Relaxed structures: MgPtSi

In MgPtSi, one Si atom in 16 was replaced by Al, Sn or Sb. All runs used one cell of 48 atoms, in which the atoms and the lattice relaxed.

MgPtSi (Pnma), relaxed in HSE06:
{"group": "Pnma", "cell": {"a": 6.501, "b": 4.074, "c": 7.207}, "sites": [["Mg", "4c", 0.0072, 0.25, 0.1808], ["Pt", "4c", 0.171, 0.25, 0.5622], ["Si", "4c", 0.2031, 0.75, 0.3767]]}

Al substituting for Si in MgPtSi (Pnma), 1 in 16, relaxed in r2SCAN:
48
Lattice="-6.5323 0 -7.2028 6.536 0 -7.2062 6.5341 -8.1861 -0.0017" pbc="T T T"
Si 1.929 -3.062 -13.523
Mg -0.03 -0.991 -13.106
Mg 3.223 -5.141 -12.127
Si 5.244 -7.163 -11.653
Pt 7.708 -7.163 -11.279
Pt 1.093 -3.065 -11.263
Pt 5.397 -5.114 -10.339
Pt -1.137 -1.026 -10.337
Si 1.313 -5.127 -9.955
Si 7.844 -5.12 -9.946
Si 1.31 -1.019 -9.944
Mg 3.324 -7.163 -9.478
Mg 3.306 -3.079 -9.516
Mg 9.8 -7.163 -9.436
Mg 6.576 -7.163 -8.519
Mg 0.057 -3.069 -8.488
Mg 6.591 -3.071 -8.49
Si 4.587 -5.116 -8.063
Si -1.947 -1.024 -8.061
Si 4.576 -1.015 -8.073
Pt 2.132 -5.102 -7.679
Pt 8.656 -5.094 -7.681
Pt -4.402 -1.037 -7.677
Pt 2.122 -1.046 -7.679
Pt 4.424 -7.163 -6.751
Pt -2.174 -3.081 -6.754
Pt 4.36 -3.059 -6.756
Pt 10.998 -7.163 -6.734
Si 8.502 -7.163 -6.382
Si 1.993 -7.163 -6.349
Si 1.927 -3.077 -6.318
Mg -0.032 -5.149 -5.902
Mg 6.495 -5.125 -5.891
Mg -0.04 -1.015 -5.889
Mg 3.234 -5.113 -4.915
Mg -3.3 -1.026 -4.913
Mg 3.221 -0.999 -4.922
Si -1.34 -3.096 -4.506
Si 5.195 -3.044 -4.507
Al 5.252 -7.163 -4.391
Pt 7.796 -7.163 -4.089
Pt 1.091 -3.074 -4.059
Pt 5.403 -5.014 -3.116
Pt -1.131 -1.125 -3.115
Si 1.311 -1.012 -2.75
Mg 3.304 -3.061 -2.312
Mg 6.574 -7.163 -1.353
Si 4.574 -5.124 -0.869

Al substituting for Si in MgPtSi (Pnma), 1 in 16, relaxed in PBEsol:
48
Lattice="-6.502 0 -7.1829 6.5091 0 -7.1894 6.5056 -8.1851 -0.0032" pbc="T T T"
Si 1.914 -3.062 -13.494
Mg -0.027 -0.99 -13.07
Mg 3.212 -5.141 -12.099
Si 5.222 -7.162 -11.611
Pt 7.684 -7.162 -11.258
Pt 1.083 -3.067 -11.236
Pt 5.376 -5.109 -10.311
Pt -1.129 -1.03 -10.308
Si 1.313 -5.128 -9.939
Si 7.819 -5.119 -9.934
Si 1.313 -1.02 -9.931
Mg 3.293 -3.079 -9.494
Mg 3.315 -7.162 -9.45
Mg 9.764 -7.162 -9.411
Mg 6.552 -7.162 -8.506
Mg 0.057 -3.067 -8.467
Mg 6.562 -3.071 -8.471
Si 4.577 -5.115 -8.035
Si -1.929 -1.024 -8.032
Si 4.562 -1.015 -8.043
Pt 2.127 -5.099 -7.663
Pt 8.619 -5.089 -7.667
Pt 2.114 -1.05 -7.664
Pt -4.379 -1.04 -7.66
Pt 4.411 -7.162 -6.734
Pt 10.957 -7.162 -6.714
Pt -2.171 -3.079 -6.736
Pt 4.335 -3.059 -6.739
Si 8.469 -7.162 -6.381
Si 1.982 -7.162 -6.347
Si 1.911 -3.077 -6.307
Mg -0.031 -5.149 -5.884
Mg 6.469 -5.129 -5.873
Mg -0.037 -1.01 -5.87
Mg 3.22 -5.116 -4.905
Mg -3.286 -1.023 -4.902
Mg 3.208 -0.998 -4.913
Si -1.343 -3.096 -4.489
Si 5.163 -3.043 -4.492
Al 5.227 -7.162 -4.368
Pt 7.77 -7.162 -4.086
Pt 1.08 -3.072 -4.05
Pt 5.379 -5.009 -3.103
Pt -1.127 -1.13 -3.1
Si 1.309 -1.011 -2.753
Mg 3.29 -3.06 -2.307
Mg 6.549 -7.162 -1.352
Si 4.558 -5.124 -0.856

Al substituting for Si in MgPtSi (Pnma), 1 in 16, relaxed in HSE06:
48
Lattice="-6.5064 0 -7.2168 6.5007 0 -7.2116 6.5035 -8.1605 0.0026" pbc="T T T"
Si 1.912 -3.056 -13.513
Mg -0.047 -0.994 -13.14
Mg 3.192 -5.119 -12.125
Si 5.179 -7.14 -11.716
Pt 7.604 -7.14 -11.247
Pt 1.076 -3.052 -11.249
Pt 5.4 -5.106 -10.385
Pt -1.103 -1.015 -10.388
Si 1.315 -5.106 -9.927
Si 7.817 -5.102 -9.914
Si 1.314 -1.019 -9.917
Mg 3.303 -7.14 -9.506
Mg 9.747 -7.14 -9.458
Mg 3.297 -3.067 -9.534
Mg 6.542 -7.14 -8.507
Mg 0.06 -3.061 -8.491
Mg 6.563 -3.059 -8.489
Si 4.577 -5.096 -8.109
Si -1.927 -1.024 -8.112
Si 4.564 -1.014 -8.122
Pt 2.146 -5.088 -7.655
Pt 8.642 -5.088 -7.654
Pt -4.358 -1.033 -7.658
Pt 2.138 -1.032 -7.657
Pt 4.343 -7.14 -6.802
Pt 10.886 -7.14 -6.774
Pt -2.172 -3.071 -6.79
Pt 4.331 -3.049 -6.787
Si 1.956 -7.14 -6.303
Si 8.427 -7.14 -6.333
Si 1.915 -3.065 -6.299
Mg -0.044 -5.126 -5.926
Mg 6.455 -5.101 -5.906
Mg -0.049 -1.02 -5.909
Mg 3.208 -5.082 -4.91
Mg -3.296 -1.038 -4.912
Mg 3.195 -1.001 -4.911
Si -1.333 -3.085 -4.54
Si 5.171 -3.036 -4.538
Al 5.183 -7.14 -4.446
Pt 7.699 -7.14 -4.044
Pt 1.079 -3.068 -4.035
Pt 5.406 -5.004 -3.152
Pt -1.098 -1.117 -3.154
Si 1.318 -1.014 -2.713
Mg 3.3 -3.053 -2.32
Mg 6.547 -7.14 -1.332
Si 4.567 -5.106 -0.908

Sn substituting for Si in MgPtSi (Pnma), 1 in 16, relaxed in r2SCAN:
48
Lattice="-6.5652 0 -7.2131 6.569 0 -7.2166 6.5671 -8.2431 -0.0017" pbc="T T T"
Si 1.947 -3.083 -13.569
Mg -0.018 -1.011 -13.132
Mg 3.26 -5.183 -12.169
Si 5.308 -7.213 -11.683
Pt 7.773 -7.213 -11.296
Pt 1.1 -3.078 -11.303
Pt 5.445 -5.175 -10.371
Pt -1.122 -1.007 -10.369
Si 1.309 -5.169 -9.991
Si 7.875 -5.149 -9.975
Si 1.308 -1.033 -9.973
Mg 3.382 -7.213 -9.534
Mg 3.288 -3.102 -9.504
Mg 9.792 -7.213 -9.361
Mg 6.62 -7.213 -8.524
Mg 0.046 -3.093 -8.509
Mg 6.613 -3.09 -8.511
Si 4.619 -5.14 -8.105
Si -1.948 -1.042 -8.104
Si 4.573 -1.047 -8.018
Pt 2.166 -5.136 -7.693
Pt 8.649 -5.117 -7.706
Pt 2.082 -1.066 -7.704
Pt -4.401 -1.046 -7.691
Pt 4.354 -7.213 -6.925
Pt 11.141 -7.213 -6.755
Pt -2.175 -3.06 -6.727
Pt 4.392 -3.123 -6.729
Si 1.973 -7.213 -6.371
Si 8.594 -7.213 -6.428
Si 1.945 -3.099 -6.355
Mg -0.02 -5.172 -5.917
Mg 6.563 -5.096 -5.887
Mg -0.004 -1.086 -5.885
Mg 3.258 -1 -4.954
Mg 3.198 -5.09 -4.898
Mg -3.369 -1.092 -4.896
Si -1.353 -3.146 -4.481
Si 5.215 -3.037 -4.482
Sn 5.229 -7.213 -4.388
Pt 7.965 -7.213 -4.114
Pt 1.099 -3.104 -4.088
Pt 5.403 -4.926 -3.026
Pt -1.164 -1.256 -3.024
Si 1.307 -1.014 -2.777
Mg 3.287 -3.081 -2.289
Mg 6.626 -7.213 -1.362
Si 4.571 -5.136 -0.803

Sn substituting for Si in MgPtSi (Pnma), 1 in 16, relaxed in PBEsol:
48
Lattice="-6.535 0 -7.1991 6.5367 0 -7.2007 6.5358 -8.2374 -0.0008" pbc="T T T"
Si 1.928 -3.08 -13.545
Mg -0.021 -1.011 -13.103
Mg 3.24 -5.175 -12.142
Si 5.277 -7.208 -11.645
Pt 7.737 -7.208 -11.275
Pt 1.09 -3.078 -11.28
Pt 5.419 -5.167 -10.346
Pt -1.117 -1.011 -10.345
Si 1.304 -5.166 -9.977
Si 7.844 -5.145 -9.963
Si 1.309 -1.033 -9.962
Mg 3.361 -7.208 -9.509
Mg 3.275 -3.104 -9.487
Mg 9.749 -7.208 -9.341
Mg 6.589 -7.208 -8.509
Mg 0.047 -3.088 -8.489
Mg 6.583 -3.09 -8.489
Si 4.604 -5.136 -8.08
Si -1.932 -1.042 -8.079
Si 4.551 -1.046 -7.991
Pt 2.157 -5.133 -7.682
Pt 8.608 -5.11 -7.692
Pt 2.072 -1.068 -7.691
Pt -4.379 -1.045 -7.681
Pt 4.332 -7.208 -6.902
Pt 11.085 -7.208 -6.73
Pt -2.17 -3.056 -6.713
Pt 4.366 -3.122 -6.713
Si 1.952 -7.208 -6.369
Si 8.557 -7.208 -6.425
Si 1.927 -3.098 -6.345
Mg -0.022 -5.167 -5.903
Mg 6.528 -5.104 -5.873
Mg -0.008 -1.074 -5.872
Mg 3.187 -5.092 -4.893
Mg -3.349 -1.086 -4.892
Mg 3.239 -1.003 -4.942
Si -1.351 -3.142 -4.469
Si 5.184 -3.036 -4.47
Sn 5.199 -7.208 -4.366
Pt 7.923 -7.208 -4.113
Pt 1.089 -3.1 -4.08
Pt 5.379 -4.921 -3.013
Pt -1.157 -1.257 -3.012
Si 1.303 -1.012 -2.777
Mg 3.274 -3.074 -2.287
Mg 6.591 -7.208 -1.362
Si 4.55 -5.132 -0.791

Sn substituting for Si in MgPtSi (Pnma), 1 in 16, relaxed in HSE06:
48
Lattice="-6.5418 0 -7.2077 6.5486 0 -7.214 6.5452 -8.2305 -0.0031" pbc="T T T"
Si 1.93 -3.075 -13.526
Mg -0.019 -1.003 -13.14
Mg 3.247 -5.18 -12.15
Si 5.268 -7.202 -11.714
Pt 7.706 -7.202 -11.259
Pt 1.067 -3.058 -11.268
Pt 5.465 -5.175 -10.395
Pt -1.08 -0.998 -10.392
Si 1.318 -5.158 -9.966
Si 7.864 -5.143 -9.933
Si 1.319 -1.03 -9.929
Mg 3.372 -7.202 -9.533
Mg 3.282 -3.099 -9.514
Mg 9.756 -7.202 -9.368
Mg 6.597 -7.202 -8.502
Mg 0.053 -3.092 -8.494
Mg 6.598 -3.081 -8.497
Si 4.618 -5.134 -8.129
Si -1.927 -1.039 -8.126
Si 4.573 -1.043 -8.055
Pt 2.189 -5.126 -7.658
Pt 8.654 -5.102 -7.673
Pt 2.109 -1.071 -7.67
Pt -4.356 -1.047 -7.655
Pt 4.316 -7.202 -6.94
Pt 11.079 -7.202 -6.789
Pt -2.201 -3.06 -6.755
Pt 4.344 -3.113 -6.758
Si 8.549 -7.202 -6.401
Si 1.961 -7.202 -6.334
Si 1.927 -3.098 -6.315
Mg -0.023 -5.17 -5.929
Mg 6.547 -5.088 -5.879
Mg 0.002 -1.084 -5.876
Mg 3.19 -5.084 -4.884
Mg -3.355 -1.089 -4.881
Mg 3.244 -0.993 -4.94
Si -1.362 -3.149 -4.514
Si 5.183 -3.023 -4.517
Sn 5.213 -7.202 -4.403
Pt 7.939 -7.202 -4.092
Pt 1.064 -3.115 -4.057
Pt 5.403 -4.901 -3.059
Pt -1.143 -1.272 -3.056
Si 1.314 -1.015 -2.756
Mg 3.279 -3.074 -2.303
Mg 6.602 -7.202 -1.372
Si 4.57 -5.13 -0.844

Sb substituting for Si in MgPtSi (Pnma), 1 in 16, relaxed in r2SCAN:
48
Lattice="-6.5759 0 -7.2108 6.5846 0 -7.2187 6.5802 -8.244 -0.004" pbc="T T T"
Si 1.961 -3.086 -13.578
Mg -0.012 -1.027 -13.136
Mg 3.268 -5.182 -12.164
Si 5.332 -7.213 -11.703
Pt 7.791 -7.213 -11.306
Pt 1.109 -3.078 -11.309
Pt 5.469 -5.187 -10.381
Pt -1.111 -0.996 -10.377
Si 1.307 -5.164 -9.988
Si 7.897 -5.147 -9.982
Si 1.317 -1.036 -9.978
Mg 3.397 -7.213 -9.557
Mg 3.288 -3.1 -9.497
Mg 9.829 -7.213 -9.383
Mg 6.646 -7.213 -8.518
Mg 0.043 -3.087 -8.516
Mg 6.623 -3.096 -8.52
Si 4.637 -5.139 -8.118
Si -1.943 -1.044 -8.114
Si 4.576 -1.056 -8
Pt 2.185 -5.136 -7.695
Pt 8.66 -5.124 -7.709
Pt 2.08 -1.059 -7.705
Pt -4.396 -1.047 -7.691
Pt 4.346 -7.213 -6.961
Pt 11.175 -7.213 -6.771
Pt 4.412 -3.137 -6.718
Pt -2.168 -3.046 -6.715
Si 1.96 -7.213 -6.383
Si 8.637 -7.213 -6.43
Si 1.957 -3.097 -6.363
Mg -0.016 -5.156 -5.921
Mg 6.589 -5.09 -5.88
Mg 0.008 -1.093 -5.876
Mg 3.195 -5.085 -4.891
Mg -3.385 -1.098 -4.887
Mg 3.264 -1.001 -4.949
Si -1.358 -3.147 -4.461
Si 5.222 -3.036 -4.465
Sb 5.229 -7.213 -4.402
Pt 7.984 -7.213 -4.112
Pt 1.105 -3.105 -4.094
Pt 5.402 -4.908 -2.997
Pt -1.179 -1.275 -2.993
Si 1.303 -1.019 -2.774
Mg 3.283 -3.083 -2.283
Mg 6.646 -7.213 -1.365
Si 4.572 -5.127 -0.786

Sb substituting for Si in MgPtSi (Pnma), 1 in 16, relaxed in PBEsol:
48
Lattice="-6.5426 0 -7.1966 6.5507 0 -7.2039 6.5466 -8.238 -0.0037" pbc="T T T"
Si 1.94 -3.083 -13.554
Mg -0.012 -1.024 -13.107
Mg 3.25 -5.175 -12.14
Si 5.302 -7.208 -11.662
Pt 7.762 -7.208 -11.285
Pt 1.096 -3.079 -11.287
Pt 5.439 -5.176 -10.355
Pt -1.108 -1.002 -10.352
Si 1.304 -5.164 -9.977
Si 7.863 -5.143 -9.972
Si 1.316 -1.036 -9.968
Mg 3.375 -7.208 -9.529
Mg 3.274 -3.104 -9.482
Mg 9.781 -7.208 -9.357
Mg 6.612 -7.208 -8.507
Mg 0.045 -3.084 -8.495
Mg 6.591 -3.094 -8.498
Si 4.621 -5.136 -8.092
Si -1.925 -1.042 -8.088
Si 4.553 -1.054 -7.974
Pt 2.175 -5.134 -7.685
Pt 8.615 -5.115 -7.698
Pt 2.069 -1.064 -7.695
Pt -4.371 -1.045 -7.681
Pt 4.33 -7.208 -6.931
Pt 11.121 -7.208 -6.745
Pt 4.381 -3.136 -6.705
Pt -2.165 -3.042 -6.702
Si 1.945 -7.208 -6.379
Si 8.6 -7.208 -6.431
Si 1.936 -3.096 -6.354
Mg -0.016 -5.154 -5.906
Mg 6.55 -5.097 -5.871
Mg 0.003 -1.082 -5.867
Mg 3.182 -5.085 -4.888
Mg -3.365 -1.093 -4.885
Mg 3.246 -1.004 -4.94
Si -1.358 -3.142 -4.452
Si 5.189 -3.036 -4.455
Sb 5.204 -7.208 -4.376
Pt 7.938 -7.208 -4.118
Pt 1.092 -3.099 -4.087
Pt 5.376 -4.907 -2.987
Pt -1.171 -1.272 -2.984
Si 1.3 -1.015 -2.776
Mg 3.27 -3.075 -2.282
Mg 6.61 -7.208 -1.364
Si 4.549 -5.124 -0.774

Sb substituting for Si in MgPtSi (Pnma), 1 in 16, relaxed in HSE06:
48
Lattice="-6.5435 0 -7.1943 6.5696 0 -7.2181 6.5565 -8.2354 -0.0119" pbc="T T T"
Si 1.953 -3.079 -13.524
Mg 0.003 -1.018 -13.136
Mg 3.26 -5.183 -12.136
Si 5.301 -7.206 -11.738
Pt 7.734 -7.206 -11.271
Pt 1.08 -3.057 -11.269
Pt 5.5 -5.192 -10.409
Pt -1.056 -0.984 -10.398
Si 1.321 -5.157 -9.959
Si 7.896 -5.143 -9.94
Si 1.339 -1.033 -9.928
Mg 3.395 -7.206 -9.551
Mg 3.286 -3.1 -9.508
Mg 9.808 -7.206 -9.406
Mg 6.635 -7.206 -8.499
Mg 0.058 -3.084 -8.496
Mg 6.614 -3.092 -8.508
Si 4.645 -5.14 -8.144
Si -1.911 -1.037 -8.132
Si 4.587 -1.055 -8.04
Pt 2.219 -5.128 -7.654
Pt 8.677 -5.113 -7.675
Pt 2.121 -1.064 -7.663
Pt -4.337 -1.048 -7.643
Pt 4.33 -7.206 -6.969
Pt 11.117 -7.206 -6.822
Pt 4.357 -3.128 -6.755
Pt -2.199 -3.049 -6.743
Si 8.605 -7.206 -6.404
Si 1.963 -7.206 -6.346
Si 1.939 -3.098 -6.318
Mg -0.01 -5.159 -5.93
Mg 6.574 -5.098 -5.868
Mg 0.017 -1.078 -5.856
Mg 3.192 -5.082 -4.872
Mg -3.365 -1.094 -4.86
Mg 3.247 -0.994 -4.929
Si -1.372 -3.158 -4.494
Si 5.185 -3.019 -4.506
Sb 5.213 -7.206 -4.399
Pt 7.959 -7.206 -4.097
Pt 1.067 -3.119 -4.063
Pt 5.403 -4.869 -3.034
Pt -1.154 -1.307 -3.022
Si 1.308 -1.019 -2.752
Mg 3.273 -3.076 -2.302
Mg 6.63 -7.206 -1.38
Si 4.574 -5.122 -0.834
